Relaxed structures from a DFT study of Al substituting for Rh at the coincidence interface of RhAl(110) with O-terminated α-quartz SiO2(0001)

They can include metastable forms and reference structures, such as a clean host or a free molecule. Learned potentials proposed many of the starting structures, and made any amorphous part.

A periodic cell (64 Al and 64 Rh atoms), relaxed in r2SCAN:
128
Lattice="11.9142 0 0 0 11.9142 0 0 0 11.9142" pbc="T T T"
Rh 0 0 0
Rh 2.978 0 0
Rh 5.957 0 0.001
Rh 8.935 0 0
Rh 0 2.978 0
Rh 2.978 2.978 0.001
Rh 5.957 2.978 0.001
Rh 8.935 2.978 0
Rh 0 5.957 0
Rh 2.978 5.957 0.001
Rh 5.957 5.957 0
Rh 8.935 5.957 0.001
Rh 0 8.936 0
Rh 2.978 8.935 0
Rh 5.957 8.935 0
Rh 8.935 8.936 0
Al 1.489 1.489 1.49
Al 4.468 1.489 1.49
Al 7.446 1.489 1.49
Al 10.425 1.489 1.49
Al 1.489 4.468 1.49
Al 4.468 4.468 1.49
Al 7.446 4.468 1.49
Al 10.425 4.468 1.49
Al 1.489 7.446 1.49
Al 4.468 7.446 1.49
Al 7.446 7.446 1.49
Al 10.425 7.447 1.49
Al 1.489 10.425 1.49
Al 4.468 10.425 1.49
Al 7.446 10.425 1.49
Al 10.425 10.425 1.49
Rh 0 0 2.979
Rh 2.978 0 2.979
Rh 5.957 0 2.979
Rh 8.935 0 2.979
Rh 0 2.979 2.979
Rh 2.978 2.978 2.979
Rh 5.957 2.979 2.979
Rh 8.935 2.979 2.979
Rh 0 5.957 2.979
Rh 2.978 5.957 2.979
Rh 5.957 5.957 2.979
Rh 8.935 5.957 2.979
Rh 0 8.936 2.979
Rh 2.978 8.936 2.979
Rh 5.957 8.936 2.979
Rh 8.935 8.936 2.979
Al 1.489 1.489 4.468
Al 4.468 1.489 4.468
Al 7.446 1.489 4.468
Al 10.424 1.489 4.468
Al 1.489 4.468 4.468
Al 4.467 4.468 4.468
Al 7.446 4.468 4.468
Al 10.425 4.468 4.468
Al 1.489 7.446 4.468
Al 4.468 7.446 4.468
Al 7.446 7.446 4.468
Al 10.425 7.446 4.468
Al 1.489 10.425 4.468
Al 4.468 10.425 4.468
Al 7.446 10.425 4.468
Al 10.425 10.425 4.468
Rh 0 0 5.957
Rh 2.978 0 5.957
Rh 5.957 0 5.958
Rh 8.935 0 5.958
Rh 0 2.979 5.958
Rh 2.978 2.979 5.958
Rh 5.957 2.979 5.957
Rh 8.935 2.979 5.957
Rh 0 5.957 5.957
Rh 2.978 5.957 5.958
Rh 5.957 5.957 5.958
Rh 8.935 5.957 5.958
Rh 0 8.936 5.957
Rh 2.978 8.936 5.958
Rh 5.957 8.936 5.958
Rh 8.935 8.936 5.958
Al 1.489 1.489 7.447
Al 4.468 1.489 7.447
Al 7.446 1.489 7.447
Al 10.424 1.489 7.447
Al 1.489 4.468 7.447
Al 4.468 4.468 7.447
Al 7.446 4.468 7.447
Al 10.424 4.468 7.447
Al 1.489 7.446 7.447
Al 4.468 7.446 7.447
Al 7.446 7.446 7.447
Al 10.425 7.446 7.447
Al 1.489 10.425 7.447
Al 4.468 10.425 7.447
Al 7.446 10.425 7.447
Al 10.425 10.425 7.447
Rh 0 0 8.936
Rh 2.978 0 8.936
Rh 5.957 0 8.936
Rh 8.935 0 8.936
Rh 0 2.978 8.936
Rh 2.978 2.979 8.936
Rh 5.957 2.978 8.936
Rh 8.935 2.979 8.936
Rh -0.001 5.957 8.936
Rh 2.978 5.957 8.936
Rh 5.957 5.957 8.936
Rh 8.935 5.957 8.936
Rh 0 8.936 8.936
Rh 2.978 8.936 8.936
Rh 5.957 8.936 8.936
Rh 8.935 8.936 8.936
Al 1.489 1.489 10.425
Al 4.467 1.489 10.425
Al 7.446 1.489 10.425
Al 10.424 1.489 10.425
Al 1.489 4.468 10.425
Al 4.468 4.468 10.425
Al 7.446 4.468 10.425
Al 10.425 4.468 10.425
Al 1.489 7.446 10.425
Al 4.468 7.446 10.425
Al 7.446 7.446 10.425
Al 10.424 7.447 10.425
Al 1.489 10.425 10.425
Al 4.468 10.425 10.425
Al 7.446 10.425 10.425
Al 10.425 10.425 10.425

A periodic cell (65 Al and 63 Rh atoms), relaxed in r2SCAN:
128
Lattice="11.9142 0 0 0 11.9142 0 0 0 11.9142" pbc="T T T"
Rh 2.926 0 0.001
Rh 5.956 0 0
Rh 8.985 0 0
Al 11.913 0 0.001
Rh 11.912 2.927 0
Rh 2.984 2.986 0
Rh 5.955 2.978 0
Rh 8.927 2.986 0
Rh 2.975 5.957 0
Rh 5.956 5.957 0
Rh 8.936 5.958 0.001
Rh 11.913 5.958 0
Rh 2.984 8.928 0.001
Rh 5.956 8.937 0.001
Rh 8.927 8.929 0.001
Rh -0.001 8.988 0.001
Al 1.526 1.527 1.528
Al 4.465 1.483 1.484
Al 7.447 1.483 1.484
Al 10.384 1.527 1.528
Al 1.482 4.465 1.484
Al 4.467 4.468 1.49
Al 7.444 4.468 1.49
Al 10.429 4.465 1.484
Al 1.482 7.449 1.484
Al 4.467 7.446 1.49
Al 7.444 7.446 1.49
Al 10.429 7.45 1.484
Al 1.527 10.387 1.528
Al 4.465 10.431 1.484
Al 7.447 10.432 1.484
Al 10.385 10.388 1.528
Rh 11.912 0 2.926
Rh 2.984 0 2.986
Rh 5.956 0 2.977
Rh 8.928 0 2.986
Rh 2.987 2.989 2.989
Rh 5.956 2.978 2.979
Rh 8.924 2.989 2.989
Rh 11.913 2.985 2.986
Rh 2.976 5.957 2.978
Rh 5.956 5.957 2.977
Rh 8.935 5.957 2.979
Rh 11.913 5.957 2.977
Rh 2.987 8.926 2.989
Rh 5.956 8.936 2.979
Rh 8.924 8.926 2.989
Rh 11.913 8.929 2.987
Al 1.481 1.483 4.467
Al 4.468 1.488 4.47
Al 7.443 1.488 4.47
Al 10.43 1.483 4.467
Al 1.488 4.468 4.47
Al 4.469 4.47 4.471
Al 7.442 4.471 4.471
Al 10.424 4.468 4.47
Al 1.488 7.446 4.47
Al 4.469 7.444 4.471
Al 7.442 7.444 4.471
Al 10.424 7.446 4.47
Al 1.482 10.432 4.467
Al 4.468 10.426 4.47
Al 7.443 10.426 4.47
Al 10.43 10.431 4.467
Rh 2.975 0 5.957
Rh 5.955 0 5.958
Rh 8.936 0 5.958
Rh 11.913 0 5.958
Rh 2.977 2.978 5.958
Rh 5.955 2.978 5.958
Rh 8.934 2.978 5.958
Rh 11.913 2.977 5.957
Rh 2.975 5.957 5.958
Rh 5.956 5.957 5.958
Rh 8.936 5.957 5.958
Rh 11.913 5.957 5.958
Rh 2.977 8.936 5.957
Rh 5.956 8.937 5.958
Rh 8.934 8.936 5.958
Rh 11.913 8.937 5.958
Al 1.482 1.483 7.448
Al 4.468 1.488 7.445
Al 7.443 1.488 7.445
Al 10.43 1.483 7.448
Al 1.488 4.468 7.445
Al 4.469 4.47 7.444
Al 7.442 4.471 7.444
Al 10.424 4.468 7.446
Al 1.488 7.446 7.445
Al 4.469 7.444 7.444
Al 7.442 7.444 7.444
Al 10.424 7.446 7.445
Al 1.482 10.432 7.448
Al 4.468 10.426 7.445
Al 7.443 10.426 7.445
Al 10.43 10.432 7.448
Rh 2.983 0 8.929
Rh 5.955 0 8.938
Rh 8.927 0 8.929
Rh 2.987 2.989 8.926
Rh 5.955 2.978 8.936
Rh 8.924 2.989 8.926
Rh 11.913 2.986 8.929
Rh 2.976 5.957 8.937
Rh 5.956 5.957 8.938
Rh 8.935 5.957 8.937
Rh 11.912 5.957 8.939
Rh 2.987 8.926 8.926
Rh 5.956 8.936 8.936
Rh 8.924 8.926 8.926
Rh 11.913 8.929 8.929
Rh 11.913 0 8.989
Al 1.526 1.527 10.387
Al 4.465 1.483 10.431
Al 7.447 1.483 10.431
Al 10.384 1.527 10.387
Al 1.482 4.465 10.431
Al 4.467 4.468 10.425
Al 7.444 4.468 10.425
Al 10.429 4.465 10.431
Al 1.482 7.449 10.431
Al 4.467 7.446 10.425
Al 7.444 7.446 10.425
Al 10.43 7.45 10.431
Al 1.527 10.387 10.387
Al 4.465 10.431 10.431
Al 7.446 10.431 10.431
Al 10.385 10.387 10.387

A periodic cell (62 Al, 72 O, 60 Rh and 30 Si atoms), relaxed in r2SCAN with the first 38 atoms held:
224
Lattice="0 8.4245 0 -14.8926 0 0 0.5693 0.2004 23.4122" pbc="T T T"
Al -10.177 3.389 0.026
Al -4.3 7.672 0.021
Rh -2.67 1.131 0.125
Al -13.15 7.569 0.123
Rh -14.691 1.071 0.217
Rh -8.863 1.084 0.192
Rh -11.723 1.167 0.22
Rh -5.828 1.233 0.186
Rh -11.788 5.259 0.218
Rh -14.634 5.407 0.199
Rh -8.808 5.444 0.193
Rh -5.75 5.397 0.224
Rh -2.781 5.425 0.198
Si -7.641 7.001 20.704
Si -2.621 7.114 20.727
Si -10.2 2.523 20.787
Si -0.187 2.791 20.788
Si -5.125 2.963 20.756
Si -12.622 6.789 20.821
O -1.437 8.027 21.31
O -3.936 3.695 21.536
O -11.61 2.44 21.59
O -14.025 6.661 21.62
O -8.972 6.839 21.62
O -6.437 7.47 21.654
O -1.427 2.673 21.831
O -6.325 2.757 21.832
O -9.073 2.814 21.922
O -14.063 3.468 21.922
O -3.625 6.866 21.979
O -11.574 7.216 22.04
Al -0.347 7.653 22.608
Al -12.498 3.417 22.828
Al -9.851 7.687 22.899
Al -3.614 3.521 23.243
Al -6.742 3.625 23.315
Al -0.682 3.595 23.274
Al -6.664 7.776 23.361
Al -1.287 1.242 2.144
Al -7.28 1.263 2.135
Al -4.254 1.272 2.082
Rh -2.768 3.341 2.111
Rh -14.692 3.367 2.133
Al -7.254 5.487 2.13
Al -1.296 5.474 2.118
Al -13.203 1.263 2.171
Al -10.227 1.252 2.176
Rh -11.708 3.349 2.187
Rh -8.72 3.378 2.16
Rh -5.758 3.375 2.156
Al -13.199 5.452 2.196
Al -10.232 5.481 2.17
Al -4.262 5.471 2.154
Rh -14.702 7.545 2.192
Rh -11.684 7.568 2.186
Rh -8.731 7.583 2.189
Rh -5.758 7.6 2.161
Rh -2.789 7.599 2.164
Rh -5.76 1.275 4.248
Rh -2.781 1.28 4.248
Al -13.202 3.365 4.223
Al -10.227 3.375 4.228
Al -7.236 3.381 4.225
Al -4.265 3.371 4.196
Al -1.283 3.369 4.188
Rh -2.776 5.468 4.241
Al -13.198 7.576 4.215
Al -7.253 7.592 4.224
Al -4.259 7.592 4.207
Al -1.299 7.575 4.224
Rh -14.688 1.258 4.258
Rh -11.707 1.266 4.287
Rh -8.733 1.289 4.281
Rh -14.695 5.473 4.278
Rh -11.708 5.481 4.288
Rh -8.727 5.482 4.28
Rh -5.758 5.496 4.265
Al -10.206 7.584 4.255
Al -4.29 1.273 6.341
Al -1.287 1.264 6.344
Rh -14.689 3.372 6.324
Rh -11.71 3.382 6.345
Rh -8.734 3.392 6.345
Rh -5.762 3.39 6.332
Rh -2.783 3.376 6.302
Rh -14.683 7.583 6.332
Rh -11.715 7.592 6.346
Rh -5.762 7.601 6.338
Rh -2.785 7.59 6.301
Al -13.191 1.264 6.373
Al -10.213 1.276 6.4
Al -7.242 1.276 6.387
Al -13.201 5.482 6.396
Al -10.219 5.486 6.395
Al -7.24 5.497 6.397
Al -4.266 5.49 6.362
Al -1.296 5.48 6.37
Rh -8.723 7.602 6.353
Rh -2.79 1.252 8.345
Rh -14.682 1.241 8.423
Rh -11.708 1.282 8.437
Rh -5.75 1.271 8.448
Al -13.214 3.374 8.439
Al -7.256 3.386 8.437
Al -4.292 3.386 8.412
Al -1.284 3.377 8.393
Rh -8.724 5.511 8.447
Rh -2.787 5.497 8.383
Al -10.236 7.596 8.443
Al -1.256 7.571 8.421
Rh -8.725 1.274 8.457
Al -10.218 3.386 8.478
Rh -11.713 5.474 8.46
Rh -5.751 5.511 8.47
Rh 0.201 5.488 8.454
Al -13.21 7.581 8.486
Al -7.217 7.615 8.521
Al -4.299 7.59 8.46
Rh -2.837 3.395 10.337
Rh -11.763 3.289 10.4
Rh -8.72 3.347 10.394
Rh -5.766 3.32 10.407
Rh 0.14 3.339 10.371
Rh -8.779 7.539 10.405
Rh -11.734 7.551 10.396
Rh -2.705 7.569 10.384
Al -1.367 1.284 10.486
Rh 0.173 7.519 10.502
Rh -5.694 7.603 10.556
Al -13.218 1.236 10.748
Al -10.246 1.32 10.702
Al -4.197 1.252 10.698
Al -7.258 5.574 10.662
Al -1.342 5.372 10.84
Al -13.223 5.461 10.757
Al -10.182 5.467 10.778
Al -7.183 1.271 10.917
Al -4.218 5.532 10.887
O -9.836 0.305 12.122
O -12.658 4.493 12.174
O -7.046 4.632 12.171
O -4.061 1.409 12.55
O -13.373 1.481 12.47
O -10.383 5.651 12.517
O -7.579 1.451 12.639
Al -3.929 3.248 12.644
Al -1.773 7.396 12.605
O -4.556 5.09 12.689
O -1.404 5.6 12.732
O -5.459 7.608 12.8
O -0.223 8.02 13.018
Si -8.755 0.581 13.323
Si -11.499 4.797 13.3
Si -6.03 4.799 13.404
Si -4.489 0.173 13.531
Si -13.953 0.545 13.625
O -2.561 3.356 13.67
O -10.772 3.476 13.903
O -8.149 7.63 13.919
O -5.428 3.323 13.98
Si -1.609 4.576 13.998
O -2.992 7.797 14.012
O -12.746 8.068 14.231
O -0.206 3.983 14.524
O -9.54 1.28 14.557
O -12.224 5.513 14.555
O -6.767 5.505 14.647
O 0.278 1.377 14.845
O -4.917 0.929 14.906
Si -10.288 2.575 15.146
O -2.264 5.52 15.147
Si -7.703 6.752 15.18
Si -12.646 6.869 15.303
Si -5.336 2.416 15.38
Si -2.769 6.991 15.503
Si -0.158 2.736 15.565
O -11.595 2.199 16.026
O -6.786 2.416 16.027
O -9.051 6.328 15.981
O -14.091 6.719 16.023
O -1.609 2.54 16.24
O -9.246 3.301 16.165
O -4.204 6.945 16.172
O -6.773 7.534 16.25
O -4.218 3.062 16.344
O -11.542 7.184 16.431
O -1.636 7.706 16.389
O -13.996 3.115 16.711
Si -7.909 3.016 17.024
Si -10.082 6.963 17.065
Si -0.254 7.23 17.125
Si -5.446 7.341 17.14
Si -12.504 2.807 17.209
Si -2.839 2.921 17.199
O -7.401 4.409 17.645
O -9.599 8.412 17.582
O -11.918 4.194 17.777
O -5.148 0.32 17.876
O 0.303 8.506 17.944
O -2.533 4.308 17.972
O -0.53 6.007 18.136
O -8.11 1.982 18.243
O -5.569 6.148 18.209
O -2.987 1.745 18.287
O -12.566 1.733 18.413
O -10.177 6.013 18.377
Si -8.856 0.683 18.831
Si -6.468 4.967 18.841
Si -4.049 0.754 18.988
Si -11.097 4.849 18.997
Si -1.42 4.944 18.961
Si -13.6 0.691 19.064
O -5.545 3.784 19.42
O -0.456 3.776 19.546
O -3.302 7.837 19.458
O -7.825 8.07 19.495
O -10.19 3.742 19.721
O -12.707 7.947 19.719
O -9.896 1.149 19.989
O -7.362 5.552 20.041
O -12.135 5.433 20.11
O 0.434 1.425 20.221
O -4.723 1.474 20.248
O -2.108 5.673 20.209

A periodic cell (62 Al, 72 O, 60 Rh and 30 Si atoms), relaxed in r2SCAN with the first 38 atoms held:
224
Lattice="0 8.4245 0 -14.8926 0 0 0.5693 0.2004 23.4122" pbc="T T T"
Al -10.177 3.389 0.026
Al -4.3 7.672 0.021
Rh -2.67 1.131 0.125
Al -13.15 7.569 0.123
Rh -14.691 1.071 0.217
Rh -8.863 1.084 0.192
Rh -11.723 1.167 0.22
Rh -5.828 1.233 0.186
Rh -11.788 5.259 0.218
Rh -14.634 5.407 0.199
Rh -8.808 5.444 0.193
Rh -5.75 5.397 0.224
Rh -2.781 5.425 0.198
Si -7.641 7.001 20.704
Si -2.621 7.114 20.727
Si -10.2 2.523 20.787
Si -0.187 2.791 20.788
Si -5.125 2.963 20.756
Si -12.622 6.789 20.821
O -1.437 8.027 21.31
O -3.936 3.695 21.536
O -11.61 2.44 21.59
O -14.025 6.661 21.62
O -8.972 6.839 21.62
O -6.437 7.47 21.654
O -1.427 2.673 21.831
O -6.325 2.757 21.832
O -9.073 2.814 21.922
O -14.063 3.468 21.922
O -3.625 6.866 21.979
O -11.574 7.216 22.04
Al -0.347 7.653 22.608
Al -12.498 3.417 22.828
Al -9.851 7.687 22.899
Al -3.614 3.521 23.243
Al -6.742 3.625 23.315
Al -0.682 3.595 23.274
Al -6.664 7.776 23.361
Al -1.287 1.239 2.141
Al -7.278 1.257 2.134
Al -4.255 1.267 2.081
Rh -2.769 3.338 2.11
Rh -14.692 3.363 2.128
Al -7.254 5.481 2.126
Al -4.259 5.466 2.148
Al -1.296 5.47 2.116
Al -10.227 1.248 2.173
Al -13.204 1.26 2.168
Rh -11.708 3.345 2.186
Rh -8.718 3.376 2.159
Rh -5.757 3.368 2.158
Al -13.204 5.449 2.189
Al -10.233 5.476 2.165
Rh -14.705 7.541 2.189
Rh -11.684 7.566 2.186
Rh -8.732 7.574 2.186
Rh -5.757 7.596 2.162
Rh -2.789 7.596 2.163
Rh -2.779 1.274 4.248
Al -13.207 3.359 4.213
Al -10.223 3.365 4.22
Al -7.234 3.367 4.223
Al -4.263 3.361 4.191
Al -1.281 3.364 4.182
Rh -2.778 5.461 4.241
Al -13.204 7.574 4.207
Al -7.257 7.586 4.219
Al -4.255 7.587 4.205
Al -1.3 7.57 4.221
Rh -14.691 1.254 4.253
Rh -11.706 1.261 4.291
Rh -8.732 1.276 4.279
Rh -5.757 1.264 4.26
Rh -14.696 5.469 4.272
Rh -11.715 5.478 4.274
Rh -8.726 5.471 4.288
Rh -5.752 5.487 4.257
Al -10.201 7.581 4.251
Rh -14.687 3.371 6.314
Rh -11.708 3.378 6.338
Rh -5.757 3.379 6.338
Rh -2.781 3.369 6.3
Al -10.237 5.478 6.338
Al -7.225 5.481 6.349
Rh -14.682 7.578 6.322
Rh -11.715 7.588 6.342
Rh -5.765 7.585 6.337
Rh -2.785 7.576 6.308
Al -13.209 1.261 6.367
Al -10.211 1.268 6.387
Al -7.24 1.262 6.38
Al -4.265 1.261 6.354
Al -1.288 1.256 6.35
Rh -8.732 3.393 6.377
Al -13.201 5.478 6.388
Al -4.263 5.476 6.366
Al -1.294 5.474 6.367
Rh -8.724 7.563 6.394
Rh -14.672 1.248 8.424
Rh -2.772 1.23 8.385
Rh -11.737 1.282 8.45
Al -10.28 3.299 8.444
Al -7.192 3.301 8.419
Al -1.289 3.337 8.381
Al -13.218 3.395 8.434
Al -4.255 3.381 8.421
Rh -14.683 5.486 8.424
Rh -11.627 5.47 8.428
Rh -5.831 5.5 8.45
Rh -2.788 5.477 8.388
Al -4.3 7.557 8.436
Al -1.24 7.595 8.43
Al -10.304 7.675 8.418
Rh -8.722 1.262 8.519
Rh -5.725 1.257 8.463
Al -13.228 7.563 8.472
Al -7.162 7.661 8.504
Al -8.764 5.499 8.664
Rh 0.126 3.413 10.339
Rh -8.742 3.549 10.311
Rh -8.772 7.386 10.318
Rh -11.75 3.324 10.411
Rh -5.729 3.354 10.395
Rh -2.806 3.437 10.367
Rh -11.744 7.5 10.384
Rh -2.741 7.47 10.359
Rh 0.179 7.441 10.498
Rh -5.688 7.58 10.551
Al -13.307 1.25 10.709
Al -4.058 1.232 10.703
Al -10.28 1.311 10.665
Rh -1.348 1.254 10.688
Al -7.152 1.28 10.819
Al -13.232 5.441 10.822
Al -7.128 5.577 10.825
Al -1.325 5.39 10.851
Al -4.216 5.516 10.934
Al -10.31 5.488 10.991
O -9.881 0.325 12.091
O -12.646 4.495 12.245
O -7.081 4.642 12.318
O -13.317 1.442 12.443
O -7.618 1.442 12.515
O -4.087 1.429 12.553
Al -1.77 7.455 12.572
Al -3.956 3.259 12.673
O -4.557 5.095 12.747
O -1.42 5.639 12.728
O -10.398 5.683 12.721
O -5.459 7.618 12.798
O -0.202 8.015 13.003
Si -8.766 0.577 13.264
Si -11.535 4.784 13.418
Si -4.494 0.183 13.532
Si -6.017 4.813 13.497
Si -13.927 0.536 13.606
O -2.535 3.364 13.625
O -8.127 7.642 13.885
O -5.415 3.327 14.036
O -10.82 3.439 13.962
Si -1.61 4.6 13.983
O -2.988 7.817 13.996
O -12.746 8.039 14.237
O -9.496 1.283 14.53
O -0.208 4.012 14.517
O -12.29 5.466 14.668
O -6.73 5.547 14.735
O 0.295 1.4 14.799
O -4.915 0.925 14.914
O -2.286 5.523 15.137
Si -10.27 2.537 15.171
Si -7.709 6.797 15.185
Si -12.674 6.87 15.345
Si -5.32 2.402 15.422
Si -0.136 2.75 15.539
Si -2.79 6.997 15.489
O -9.069 6.37 15.964
O -14.128 6.758 16.043
O -11.548 2.13 16.08
O -6.766 2.404 16.07
O -4.238 6.948 16.133
O -1.579 2.542 16.235
O -9.226 3.286 16.169
O -6.8 7.596 16.265
O -4.187 3.042 16.365
O -1.677 7.71 16.403
O -11.564 7.203 16.461
O -13.955 3.116 16.67
Si -7.9 3.015 17.047
Si -10.092 6.981 17.07
Si -0.29 7.255 17.146
Si -5.458 7.362 17.128
Si -12.483 2.792 17.215
Si -2.801 2.912 17.209
O -9.603 8.426 17.588
O -7.402 4.416 17.652
O -11.897 4.185 17.77
O -5.118 0.335 17.858
O -2.514 4.307 17.972
O 0.269 8.535 17.955
O -0.54 6.03 18.159
O -5.58 6.166 18.195
O -2.944 1.737 18.3
O -8.108 1.989 18.27
O -12.588 1.746 18.437
O -10.169 6.014 18.372
Si -8.857 0.685 18.841
Si -6.461 4.977 18.84
Si -4.03 0.758 18.985
Si -11.089 4.849 18.995
Si -1.416 4.947 18.973
Si -13.615 0.693 19.076
O -5.536 3.796 19.42
O -0.445 3.778 19.543
O -3.3 7.831 19.455
O -7.824 8.069 19.494
O -10.185 3.742 19.722
O -12.721 7.94 19.711
O -9.901 1.144 19.996
O -7.356 5.554 20.042
O -12.13 5.437 20.102
O 0.426 1.416 20.241
O -4.718 1.479 20.235
O -2.113 5.666 20.22

A periodic cell (61 Al, 72 O, 61 Rh and 30 Si atoms), relaxed in r2SCAN with the first 38 atoms held:
224
Lattice="0 8.4245 0 -14.8926 0 0 0.5693 0.2004 23.4122" pbc="T T T"
Al -10.177 3.389 0.026
Al -4.3 7.672 0.021
Rh -2.67 1.131 0.125
Al -13.15 7.569 0.123
Rh -14.691 1.071 0.217
Rh -8.863 1.084 0.192
Rh -11.723 1.167 0.22
Rh -5.828 1.233 0.186
Rh -11.788 5.259 0.218
Rh -14.634 5.407 0.199
Rh -8.808 5.444 0.193
Rh -5.75 5.397 0.224
Rh -2.781 5.425 0.198
Si -7.641 7.001 20.704
Si -2.621 7.114 20.727
Si -10.2 2.523 20.787
Si -0.187 2.791 20.788
Si -5.125 2.963 20.756
Si -12.622 6.789 20.821
O -1.437 8.027 21.31
O -3.936 3.695 21.536
O -11.61 2.44 21.59
O -14.025 6.661 21.62
O -8.972 6.839 21.62
O -6.437 7.47 21.654
O -1.427 2.673 21.831
O -6.325 2.757 21.832
O -9.073 2.814 21.922
O -14.063 3.468 21.922
O -3.625 6.866 21.979
O -11.574 7.216 22.04
Al -0.347 7.653 22.608
Al -12.498 3.417 22.828
Al -9.851 7.687 22.899
Al -3.614 3.521 23.243
Al -6.742 3.625 23.315
Al -0.682 3.595 23.274
Al -6.664 7.776 23.361
Al -1.287 1.24 2.145
Al -7.277 1.261 2.138
Al -4.255 1.269 2.084
Rh -2.769 3.34 2.112
Rh -14.691 3.365 2.131
Al -7.253 5.485 2.131
Al -1.295 5.471 2.118
Al -13.204 1.261 2.172
Al -10.227 1.25 2.176
Rh -11.707 3.347 2.187
Rh -8.718 3.376 2.161
Rh -5.757 3.372 2.158
Al -13.199 5.45 2.196
Al -10.231 5.479 2.169
Al -4.262 5.469 2.154
Rh -14.703 7.542 2.192
Rh -11.683 7.567 2.186
Rh -8.73 7.582 2.187
Rh -5.756 7.598 2.162
Rh -2.789 7.596 2.165
Al -13.201 3.362 4.221
Al -10.225 3.372 4.227
Al -7.232 3.377 4.229
Al -4.267 3.365 4.198
Al -1.281 3.364 4.185
Rh -2.777 5.463 4.245
Al -13.198 7.574 4.214
Al -7.255 7.588 4.222
Al -4.257 7.589 4.211
Al -1.299 7.572 4.226
Rh -14.689 1.255 4.258
Rh -11.707 1.263 4.289
Rh -8.731 1.286 4.282
Rh -5.755 1.27 4.256
Rh -2.781 1.275 4.251
Rh -14.695 5.469 4.276
Rh -11.706 5.479 4.286
Rh -8.726 5.478 4.279
Rh -5.757 5.491 4.267
Al -10.204 7.581 4.254
Rh -14.688 3.368 6.315
Rh -11.706 3.38 6.342
Rh -8.732 3.388 6.346
Rh -5.757 3.383 6.34
Rh -2.781 3.368 6.302
Rh -14.681 7.58 6.324
Rh -11.712 7.588 6.344
Rh -5.765 7.592 6.334
Rh -2.784 7.579 6.312
Al -13.193 1.261 6.379
Al -10.213 1.272 6.401
Al -7.238 1.271 6.39
Al -4.278 1.266 6.365
Al -1.287 1.256 6.355
Al -13.198 5.478 6.388
Al -10.216 5.482 6.394
Al -7.241 5.489 6.395
Al -4.265 5.478 6.368
Al -1.295 5.475 6.371
Rh -8.723 7.597 6.353
Rh -14.669 1.247 8.427
Rh -2.775 1.231 8.387
Rh -11.702 1.281 8.44
Al -1.288 3.345 8.381
Al -13.209 3.375 8.431
Al -7.257 3.379 8.441
Al -4.271 3.37 8.43
Rh -8.724 5.508 8.448
Rh -2.787 5.477 8.396
Rh 0.206 5.484 8.427
Al -10.238 7.593 8.444
Al -4.321 7.578 8.436
Al -1.237 7.591 8.432
Rh -8.724 1.269 8.457
Rh -5.754 1.262 8.456
Al -10.217 3.381 8.483
Rh -11.708 5.47 8.458
Rh -5.756 5.496 8.472
Al -13.209 7.578 8.477
Al -7.22 7.608 8.521
Rh 0.124 3.403 10.344
Rh -11.768 3.282 10.404
Rh -8.714 3.343 10.397
Rh -5.742 3.304 10.412
Rh -2.798 3.426 10.365
Rh -8.782 7.539 10.405
Rh -2.746 7.479 10.351
Rh -11.741 7.551 10.395
Rh 0.18 7.445 10.5
Rh -5.698 7.599 10.551
Al -13.294 1.234 10.717
Al -4.094 1.225 10.692
Al -10.252 1.317 10.694
Rh -1.355 1.254 10.674
Al -7.26 5.569 10.66
Al -13.203 5.449 10.765
Al -1.325 5.398 10.825
Al -10.186 5.464 10.767
Al -7.186 1.263 10.908
Al -4.256 5.51 10.871
O -9.837 0.316 12.123
O -12.637 4.487 12.183
O -7.087 4.65 12.187
O -13.391 1.49 12.442
O -4.089 1.416 12.542
O -10.37 5.665 12.507
O -7.572 1.451 12.633
Al -4.002 3.249 12.648
Al -1.773 7.462 12.562
O -4.587 5.086 12.681
O -1.434 5.645 12.7
O -5.468 7.603 12.799
O -0.204 8 13.018
Si -8.755 0.593 13.321
Si -11.48 4.815 13.301
Si -6.06 4.814 13.407
Si -4.508 0.179 13.527
Si -13.957 0.562 13.611
O -2.553 3.367 13.559
O -10.753 3.502 13.914
Si -1.633 4.597 13.946
O -8.154 7.641 13.924
O -5.45 3.332 13.986
O -2.997 7.818 13.985
O -12.746 8.105 14.238
O -0.234 4.014 14.496
O -12.213 5.546 14.544
O -9.534 1.297 14.556
O -6.777 5.515 14.663
O 0.252 1.404 14.811
O -4.933 0.937 14.9
O -2.325 5.506 15.103
Si -10.29 2.585 15.152
Si -7.716 6.763 15.187
Si -12.646 6.894 15.297
Si -5.356 2.419 15.385
Si -0.178 2.763 15.534
Si -2.785 6.99 15.47
O -11.608 2.208 16.013
O -6.804 2.413 16.031
O -9.065 6.334 15.981
O -14.09 6.727 16.013
O -4.218 6.964 16.145
O -1.631 2.563 16.204
O -9.26 3.303 16.188
O -4.233 3.067 16.339
O -6.787 7.544 16.259
O -11.549 7.206 16.433
O -1.641 7.684 16.359
O -14.01 3.133 16.68
Si -7.918 3.018 17.037
Si -10.092 6.97 17.068
Si -0.263 7.221 17.112
Si -5.45 7.345 17.134
Si -12.525 2.81 17.194
Si -2.849 2.925 17.188
O -7.4 4.412 17.647
O -9.6 8.415 17.587
O -11.937 4.19 17.78
O -5.149 0.32 17.875
O 0.276 8.495 17.945
O -2.543 4.304 17.972
O -0.537 5.992 18.116
O -5.561 6.145 18.197
O -2.984 1.737 18.266
O -8.109 1.985 18.257
O -12.596 1.726 18.387
O -10.191 6.01 18.373
Si -8.857 0.683 18.837
Si -6.462 4.97 18.838
Si -4.046 0.755 18.982
Si -11.108 4.844 18.995
Si -1.425 4.939 18.957
Si -13.616 0.683 19.057
O -5.542 3.786 19.419
O -0.46 3.773 19.543
O -3.299 7.839 19.456
O -7.824 8.07 19.496
O -10.196 3.737 19.715
O -12.716 7.943 19.713
O -9.9 1.146 19.993
O -7.357 5.555 20.037
O -12.138 5.431 20.112
O 0.43 1.424 20.218
O -4.716 1.478 20.241
O -2.107 5.675 20.204
